Relaxed crystal structures

Fe2TiO5 (Cc), relaxed in r2SCAN+U:
{"group": "Cc", "cell": {"a": 10.147, "b": 5.049, "c": 7.022, "beta": 110.81}, "sites": [["Fe", "4a", 0, -0.0048, 0], ["Fe", "4a", 0.1339, 0.5051, 0.2283], ["Ti", "4a", 0.8638, 0.4991, 0.7729], ["O", "4a", 0.08, 0.3436, 0.4452], ["O", "4a", 0.9119, 0.6564, 0.5497], ["O", "4a", 0.3134, 0.6675, 0.3459], ["O", "4a", 0.6919, 0.3468, 0.6584], ["O", "4a", 0.9972, 0.7996, 0.2528]]}

MnO (P21/c), relaxed in r2SCAN+U:
{"group": "P2_1/c", "cell": {"a": 3.366, "b": 5.772, "c": 6.579, "beta": 119.36}, "sites": [["Mn", "4e", 0.1948, 0.18, 0.1786], ["O", "4e", 0.1748, 0.6801, 0.6847]]}

FeO (C2/c), relaxed in r2SCAN+U:
{"group": "C2/c", "cell": {"a": 3.026, "b": 5.32, "c": 5.313, "beta": 100.04}, "sites": [["Fe", "4a", 0, 0, 0], ["O", "4e", 0, 0.344, 0.25]]}

FeTiO3 (Cc), relaxed in r2SCAN+U:
{"group": "Cc", "cell": {"a": 8.855, "b": 5.16, "c": 7.533, "beta": 142.28}, "sites": [["Fe", "4a", 0.574, 0.9962, 0.861], ["Ti", "4a", 0.0055, 0.0051, 0.0013], ["O", "4a", 0.1553, 0.3187, 0.1921], ["O", "4a", 0.9488, 0.8808, 0.1789], ["O", "4a", 0.2834, 0.8133, 0.1939]]}

FeO (P2), relaxed in r2SCAN+U:
{"group": "P2", "cell": {"a": 5.385, "b": 3.058, "c": 10.798, "beta": 112.08}, "sites": [["Fe", "2e", 0.252, 0.7218, 0.124], ["Fe", "2e", 0.7514, 0.2073, 0.126], ["Fe", "2e", 0.7501, 0.75, 0.3751], ["Fe", "2e", 0.2495, 0.2665, 0.3749], ["O", "1a", 0, 0.1666, 0], ["O", "1b", 0, 0.2096, 0.5], ["O", "1c", 0.5, 0.6633, 0], ["O", "1d", 0.5, 0.8074, 0.5], ["O", "2e", 0.5036, 0.2854, 0.2511], ["O", "2e", 0.0018, 0.7372, 0.2497]]}

FeTi2O6 (P42/mnm), relaxed in r2SCAN+U:
{"group": "P4_2/mnm", "cell": {"a": 4.625, "c": 8.73}, "sites": [["Fe", "2a", 0, 0, 0], ["Ti", "4e", 0, 0, 0.3367], ["O", "4f", 0.3096, 0.3096, 0], ["O", "8j", 0.3087, 0.3087, 0.3377]]}
